Relaxed point defects in Mg2Cd2TeSe3 (C2)

Each is one defect in a periodic cell, named by the atoms that it adds and removes. Nearby atoms may have rearranged, and its site needn't be the most stable one. Unless it was free, the lattice is the bulk crystal's, which may come from another functional.

One interstitial Na atom (Cd16Mg16NaSe24Te8), relaxed in r2SCAN+rVV10 with the lattice free:
65
Lattice="-5.4933 0 11.0533 19.1953 0.0001 -11.0483 13.7331 12.2686 -27.6332" pbc="T T T"
Cd 25.459 12.119 -33.897
Se 26.083 10.604 -31.78
Mg 26.769 12.204 -29.896
Cd 22.676 12.076 -28.352
Cd 25.323 9.103 -26.86
Cd 18.484 12.119 -26.91
Se 23.293 10.675 -26.168
Mg 21.308 9.198 -25.437
Se 19.225 10.581 -24.877
Mg 17.142 9.198 -24.316
Se 22.006 7.567 -23.567
Se 15.156 10.675 -23.586
Te 17.891 7.66 -22.132
Te 10.999 10.735 -22.109
Cd 22.612 8.998 -21.408
Cd 15.774 12.076 -21.402
Mg 18.564 9.217 -19.945
Mg 11.681 12.204 -19.858
Se 16.478 10.563 -19.35
Mg 14.392 9.217 -18.755
Mg 21.067 6.271 -18.69
Se 19.127 7.68 -17.959
Se 12.367 10.604 -17.974
Cd 17.167 5.976 -17.29
Cd 10.344 8.998 -17.293
Te 15.066 7.66 -16.568
Te 8.255 10.735 -16.597
Cd 19.837 2.912 -15.859
Cd 12.951 5.964 -15.876
Se 17.819 4.514 -15.154
Se 10.951 7.567 -15.134
Mg 8.963 6.126 -14.385
Se 13.732 4.45 -13.824
Se 6.881 7.513 -13.826
Mg 18.5 6.126 -13.262
Se 9.644 4.514 -12.493
Cd 14.512 5.964 -11.771
Cd 7.634 9.103 -11.841
Te 19.189 4.58 -11.054
Cd 16.988 2.703 -10.603
Cd 10.297 5.976 -10.357
Se 8.336 7.679 -9.689
Se 15.131 4.544 -9.572
Mg 6.396 6.271 -8.957
Mg 13.11 3.101 -8.815
Na 4.134 4.369 -8.3
Se 10.985 4.455 -8.297
Se 4.134 7.432 -8.3
Mg 8.86 3.101 -7.779
Mg 15.759 0.035 -7.716
Se 6.839 4.544 -7.022
Se 13.752 1.455 -6.946
Cd 4.982 2.703 -5.991
Te 9.581 1.534 -5.614
Te 2.781 4.58 -5.54
Se 5.533 1.311 -3.865
Mg 10.296 3.073 -3.438
Se 1.387 1.384 -2.773
Mg 6.181 3.073 -2.103
Se 10.944 1.311 -1.676
Cd 2.133 2.912 -0.735
Te 6.896 1.534 0.073
Se 2.724 1.455 1.405
Mg 0.718 0.035 2.175
Se -1.359 1.452 2.754
